Relaxed structures from a DFT study of NH2 adsorbed on fluorinated bixbyite In2O3(111), with 3.4 bridging F per nm²

They can include metastable forms and reference structures, such as a clean host or a free molecule. Learned potentials proposed many of the starting structures, and made any amorphous part.

A slab (F12H2In48NO66, net moment 1 μB), relaxed in r2SCAN+rVV10 with the first 43 atoms held:
129
Lattice="14.3236 0 0 -7.1618 12.4046 0 0 0 26" pbc="T T F"
F 4.151 0.143 5.001
F 12.12 3.526 5
F 5.206 8.733 5
F -0.077 6.39 5.285
F 1.662 9.144 5.285
F -1.592 9.274 5.285
O 3.451 6.006 5.653
O -3.689 6.41 5.653
O 0.231 12.391 5.653
O 8.844 3.03 5.839
O 5.36 3.228 5.839
O 7.274 6.145 5.839
O 10.521 0.148 5.889
O 2.026 3.216 5.889
O 8.93 9.039 5.889
In -1.907 5.341 6.19
In 3.485 8.084 6.189
In -1.586 11.382 6.19
In 3.672 1.929 6.34
In 7.034 1.99 6.258
In 10.812 2.217 6.339
In 9.079 5.097 6.258
In 5.365 5.315 6.258
In 6.994 8.256 6.339
In -0.003 8.269 6.433
In 1.715 5.209 6.535
In -3.512 8.311 6.535
In 1.789 11.287 6.535
In 0.351 2.24 6.654
In -5.401 10.977 6.654
In 5.042 11.591 6.654
O 1.878 0.639 6.799
O 12.827 1.309 6.797
O 6.772 10.455 6.797
O -0.246 4.362 7.107
O 3.502 10.012 7.106
O -3.265 10.432 7.107
O 5.278 0.785 7.202
O 11.001 4.179 7.202
O 5.2 7.438 7.201
O -1.668 7.31 7.318
O 1.661 7.307 7.317
O -0.001 10.191 7.318
O 7.317 2.256 8.342
O 5.457 4.952 8.338
O 8.739 5.224 8.361
O 3.483 2.335 8.547
O 10.536 1.869 8.556
O 7.453 8.204 8.577
O 1.944 4.874 8.705
O -3.913 8.272 8.737
O 1.969 11.638 8.704
O 0.283 2.018 8.838
O -5.564 11.134 8.834
O 5.257 11.656 8.843
In 2.052 0.863 9.147
In 12.53 1.358 9.147
In 6.877 10.187 9.147
In 5.408 1.283 9.213
In 10.495 4.072 9.219
In 5.559 7.072 9.204
In 0.005 4.136 9.294
In -3.58 10.332 9.298
In 3.573 10.336 9.306
In 8.748 1.184 9.435
In 7.158 4.141 9.369
In -2.022 7.399 9.446
In 3.825 4.213 9.467
In 1.798 6.926 9.456
In 8.905 6.983 9.538
In 0.27 10.477 9.459
O -0.276 6.244 9.802
O 1.892 9.029 9.799
O -1.604 9.525 9.799
O -1.935 3.407 9.932
O 5.176 9.044 9.941
O -3.269 12.368 9.948
O 6.867 0.032 10.123
O 3.769 6.415 10.134
O 10.872 5.963 10.188
O 5.606 3.042 10.392
O 6.979 6.037 10.411
O 8.881 3.408 10.454
O 1.641 0.953 11.295
O 12.615 0.973 11.319
O 7.158 10.473 11.306
O 9.111 0.809 11.439
O 0.266 3.897 11.483
O 3.323 4.063 11.476
O -3.914 10.169 11.48
O 3.616 10.676 11.527
O 8.995 7.314 11.642
O 1.527 6.98 11.821
O -1.737 7.648 11.867
O 0.376 10.212 11.855
In -0.255 5.981 11.989
In 2.118 9.089 11.978
In -1.776 9.703 11.98
In -1.712 3.066 12.082
In 5.346 9.429 12.103
In -3.701 12.331 12.103
In 14.304 0.001 12.163
In 3.477 6.046 12.319
In -3.467 6.522 12.326
In 0.129 12.356 12.313
In 8.858 2.756 12.426
In 1.878 2.901 12.439
In 8.734 9.291 12.441
In 10.842 0.192 12.454
In 5.186 3.134 12.46
In 7.118 6.339 12.473
O -1.937 5.055 12.787
O 3.807 8.13 12.758
O -1.826 11.61 12.768
O 6.964 2.018 12.886
O 5.406 5.213 12.92
O 3.625 1.822 13.032
O 10.835 2.322 13.026
O 6.907 8.347 13.054
F 0.02 1.885 13.332
O 8.486 4.778 13.344
F -5.554 11.405 13.324
F 5.488 11.529 13.348
F 2.07 4.768 13.609
F -4.006 8.332 13.637
F 1.958 12 13.668
N 9.716 5.312 13.87
H 10.309 4.517 14.123
H 9.48 5.805 14.73

A slab (F12H2In48NO66, net moment 1 μB), relaxed in r2SCAN+rVV10 with the first 43 atoms held:
129
Lattice="14.3236 0 0 -7.1618 12.4046 0 0 0 26" pbc="T T F"
F 4.151 0.143 5.001
F 12.12 3.526 5
F 5.206 8.733 5
F -0.077 6.39 5.285
F 1.662 9.144 5.285
F -1.592 9.274 5.285
O 3.451 6.006 5.653
O -3.689 6.41 5.653
O 0.231 12.391 5.653
O 8.844 3.03 5.839
O 5.36 3.228 5.839
O 7.274 6.145 5.839
O 10.521 0.148 5.889
O 2.026 3.216 5.889
O 8.93 9.039 5.889
In -1.907 5.341 6.19
In 3.485 8.084 6.189
In -1.586 11.382 6.19
In 3.672 1.929 6.34
In 7.034 1.99 6.258
In 10.812 2.217 6.339
In 9.079 5.097 6.258
In 5.365 5.315 6.258
In 6.994 8.256 6.339
In -0.003 8.269 6.433
In 1.715 5.209 6.535
In -3.512 8.311 6.535
In 1.789 11.287 6.535
In 0.351 2.24 6.654
In -5.401 10.977 6.654
In 5.042 11.591 6.654
O 1.878 0.639 6.799
O 12.827 1.309 6.797
O 6.772 10.455 6.797
O -0.246 4.362 7.107
O 3.502 10.012 7.106
O -3.265 10.432 7.107
O 5.278 0.785 7.202
O 11.001 4.179 7.202
O 5.2 7.438 7.201
O -1.668 7.31 7.318
O 1.661 7.307 7.317
O -0.001 10.191 7.318
O 7.31 2.253 8.326
O 5.444 4.95 8.331
O 8.709 5.21 8.324
O 10.554 1.843 8.533
O 3.479 2.34 8.536
O 7.444 8.219 8.536
O 1.936 4.872 8.705
O -3.91 8.294 8.711
O 1.968 11.644 8.707
O 0.293 2.019 8.834
O -5.556 11.132 8.837
O 5.26 11.65 8.833
In 2.059 0.864 9.149
In 6.88 10.185 9.149
In 5.418 1.292 9.206
In 12.539 1.351 9.153
In 10.491 4.044 9.203
In 5.561 7.066 9.208
In 0 4.136 9.308
In -3.569 10.329 9.331
In 3.57 10.338 9.31
In 7.156 4.138 9.368
In 8.755 1.207 9.456
In 3.821 4.217 9.464
In 1.779 6.921 9.468
In 8.897 6.982 9.46
In -2.065 7.401 9.479
In 0.265 10.492 9.477
O -0.293 6.243 9.774
O 1.892 9.025 9.787
O -1.601 9.541 9.818
O -1.927 3.393 9.932
O 5.178 9.042 9.929
O -3.263 12.375 9.925
O 6.884 0.061 10.116
O 10.824 5.921 10.107
O 3.756 6.428 10.128
O 5.595 3.045 10.381
O 8.882 3.329 10.377
O 6.996 6.038 10.38
O 1.662 0.968 11.297
O 12.652 0.958 11.298
O 7.16 10.484 11.293
O 9.136 0.856 11.457
O 0.254 3.931 11.514
O 3.328 4.083 11.465
O 9.034 7.489 11.464
O 3.626 10.665 11.517
O -3.873 10.224 11.551
O 1.475 6.974 11.827
O -1.909 7.587 11.761
O 0.389 10.235 11.823
In -0.369 6.032 11.958
In 2.105 9.087 11.967
In -1.734 9.675 12.046
In -1.704 3.055 12.099
In 5.354 9.4 12.094
In -3.661 12.368 12.086
In 14.321 0.002 12.165
In 7.343 0.04 12.302
In 3.495 6.052 12.32
In 10.643 6.325 12.29
In 10.843 0.185 12.444
In 1.894 2.931 12.444
In 8.73 9.309 12.429
In 8.968 2.965 12.457
In 5.238 3.171 12.461
In 7.277 6.288 12.459
O -1.763 11.711 12.723
O -2.026 5.043 12.76
O 3.782 8.131 12.752
O 7.062 2.139 12.877
O 8.961 5.059 12.873
O 5.46 5.244 12.877
O 3.658 1.857 13.017
O 10.893 2.257 13.014
O 6.912 8.309 12.999
F 0.054 1.887 13.328
F -5.582 11.41 13.342
F 5.496 11.516 13.33
F 2.179 4.758 13.645
F -4.226 8.128 13.708
F 1.953 11.941 13.651
N -1.838 9.439 14.279
H -2.73 9.075 14.63
H -1.383 10.037 14.966
